Relaxed structures from a DFT study of CH2 adsorbed on Ru(0001)

They can include metastable forms and reference structures, such as a clean host or a free molecule. Learned potentials proposed many of the starting structures, and made any amorphous part.

A slab (CH2Ru64), relaxed in rev-vdW-DF2 with the first 32 atoms held:
67
Lattice="10.8425 0 0 -5.4212 9.3898 0 0 0 22.5" pbc="T T F"
Ru 0 1.565 6
Ru 2.711 1.565 6
Ru 5.421 1.565 6
Ru 8.132 1.565 6
Ru -1.355 3.912 6
Ru 1.355 3.912 6
Ru 4.066 3.912 6
Ru 6.777 3.912 6
Ru -2.711 6.26 6
Ru 0 6.26 6
Ru 2.711 6.26 6
Ru 5.421 6.26 6
Ru -4.066 8.607 6
Ru -1.355 8.607 6
Ru 1.355 8.607 6
Ru 4.066 8.607 6
Ru 1.355 0.783 8.138
Ru 4.066 0.783 8.138
Ru 6.777 0.783 8.138
Ru 9.487 0.783 8.138
Ru 0 3.13 8.138
Ru 2.711 3.13 8.138
Ru 5.421 3.13 8.138
Ru 8.132 3.13 8.138
Ru -1.355 5.477 8.138
Ru 1.355 5.477 8.138
Ru 4.066 5.477 8.138
Ru 6.777 5.477 8.138
Ru -2.711 7.825 8.138
Ru 0 7.825 8.138
Ru 2.711 7.825 8.138
Ru 5.421 7.825 8.138
Ru 2.728 6.261 10.236
Ru 0.007 1.564 10.273
Ru 2.719 1.557 10.27
Ru 5.427 1.558 10.27
Ru 8.136 1.56 10.268
Ru -1.35 3.908 10.267
Ru 1.355 3.907 10.275
Ru 4.069 3.917 10.271
Ru 6.781 3.908 10.268
Ru -2.7 6.255 10.273
Ru 0.002 6.251 10.275
Ru 5.42 6.258 10.279
Ru -4.051 8.607 10.269
Ru -1.355 8.608 10.27
Ru 1.372 8.596 10.27
Ru 4.068 8.599 10.275
Ru 1.352 0.786 12.33
Ru 4.08 0.789 12.331
Ru 6.789 0.757 12.334
Ru 9.485 0.77 12.335
Ru -0.001 3.124 12.332
Ru 2.71 3.083 12.328
Ru 5.411 3.149 12.333
Ru 8.132 3.127 12.33
Ru -1.356 5.474 12.332
Ru 6.767 5.478 12.333
Ru -2.708 7.812 12.332
Ru -0.032 7.84 12.325
Ru 5.464 7.846 12.329
Ru 4.125 5.434 12.407
Ru 1.335 5.465 12.359
Ru 2.707 7.895 12.413
C 2.779 6.294 13.725
H 1.777 5.721 14.103
H 3.188 6.532 14.722

A slab (CH2Ru64), relaxed in rev-vdW-DF2 with the first 32 atoms held:
67
Lattice="10.8425 0 0 -5.4212 9.3898 0 0 0 22.5" pbc="T T F"
Ru 0 1.565 6
Ru 2.711 1.565 6
Ru 5.421 1.565 6
Ru 8.132 1.565 6
Ru -1.355 3.912 6
Ru 1.355 3.912 6
Ru 4.066 3.912 6
Ru 6.777 3.912 6
Ru -2.711 6.26 6
Ru 0 6.26 6
Ru 2.711 6.26 6
Ru 5.421 6.26 6
Ru -4.066 8.607 6
Ru -1.355 8.607 6
Ru 1.355 8.607 6
Ru 4.066 8.607 6
Ru 1.355 0.783 8.138
Ru 4.066 0.783 8.138
Ru 6.777 0.783 8.138
Ru 9.487 0.783 8.138
Ru 0 3.13 8.138
Ru 2.711 3.13 8.138
Ru 5.421 3.13 8.138
Ru 8.132 3.13 8.138
Ru -1.355 5.477 8.138
Ru 1.355 5.477 8.138
Ru 4.066 5.477 8.138
Ru 6.777 5.477 8.138
Ru -2.711 7.825 8.138
Ru 0 7.825 8.138
Ru 2.711 7.825 8.138
Ru 5.421 7.825 8.138
Ru 5.418 6.261 10.235
Ru 0.008 1.559 10.269
Ru 2.719 1.56 10.269
Ru 5.429 1.554 10.27
Ru 8.14 1.562 10.273
Ru -1.346 3.907 10.267
Ru 1.365 3.908 10.269
Ru 4.076 3.918 10.268
Ru 6.788 3.905 10.278
Ru -2.699 6.253 10.278
Ru 0.007 6.254 10.273
Ru 2.726 6.254 10.276
Ru -4.066 8.596 10.268
Ru -1.343 8.606 10.27
Ru 1.354 8.608 10.268
Ru 4.078 8.596 10.276
Ru 1.349 0.758 12.333
Ru 4.06 0.785 12.33
Ru 6.791 0.787 12.332
Ru 9.495 0.769 12.335
Ru 0.006 3.126 12.331
Ru 2.728 3.147 12.334
Ru 5.425 3.083 12.328
Ru 8.138 3.123 12.331
Ru -1.347 5.474 12.331
Ru 1.37 5.477 12.335
Ru -2.668 7.844 12.328
Ru 0.002 7.81 12.332
Ru 2.679 7.842 12.327
Ru 4.008 5.43 12.412
Ru 6.8 5.463 12.357
Ru 5.434 7.897 12.411
C 5.359 6.293 13.721
H 6.358 5.712 14.1
H 4.95 6.533 14.717
